Relaxed crystal structures

Sc4As3 (P4/nmm), relaxed in r2SCAN+rVV10:
{"group": "P4/nmm", "origin": 2, "cell": {"a": 3.904, "c": 18.511}, "sites": [["Sc", "2a", 0.75, 0.25, 0], ["Sc", "2c", 0.25, 0.25, 0.1431], ["As", "2c", 0.25, 0.25, 0.2821], ["Sc", "2c", 0.25, 0.25, 0.429], ["As", "2c", 0.25, 0.25, 0.5745], ["Sc", "2c", 0.25, 0.25, 0.7187], ["As", "2c", 0.25, 0.25, 0.8847]]}

Sc4As3 (Pnma), relaxed in r2SCAN+rVV10:
{"group": "Pnma", "cell": {"a": 13.413, "b": 3.715, "c": 11.919}, "sites": [["Sc", "4c", 0.0255, 0.25, 0.1178], ["Sc", "4c", 0.2761, 0.25, 0.5352], ["Sc", "4c", 0.0745, 0.25, 0.4036], ["Sc", "4c", 0.2854, 0.25, 0.2686], ["As", "4c", 0.3653, 0.25, 0.74], ["As", "4c", 0.1206, 0.25, 0.9128], ["As", "4c", 0.3758, 0.25, 0.0656]]}

Sc4As3 (I4/mmm), relaxed in r2SCAN+rVV10:
{"group": "I4/mmm", "cell": {"a": 3.9, "c": 37.106}, "sites": [["Sc", "4c", 0, 0.5, 0], ["As", "4e", 0, 0, 0.0572], ["Sc", "4e", 0, 0, 0.1409], ["As", "4e", 0, 0, 0.2128], ["Sc", "4e", 0, 0, 0.2855], ["As", "4e", 0, 0, 0.3588], ["Sc", "4e", 0, 0, 0.4281]]}

Sc4As3 (R-3m), relaxed in r2SCAN+rVV10:
{"group": "R-3m", "cell": {"a": 3.821, "c": 36.452}, "sites": [["Sc", "6c", 0, 0, 0.1276], ["Sc", "6c", 0, 0, 0.2908], ["As", "3a", 0, 0, 0], ["As", "6c", 0, 0, 0.4206]]}
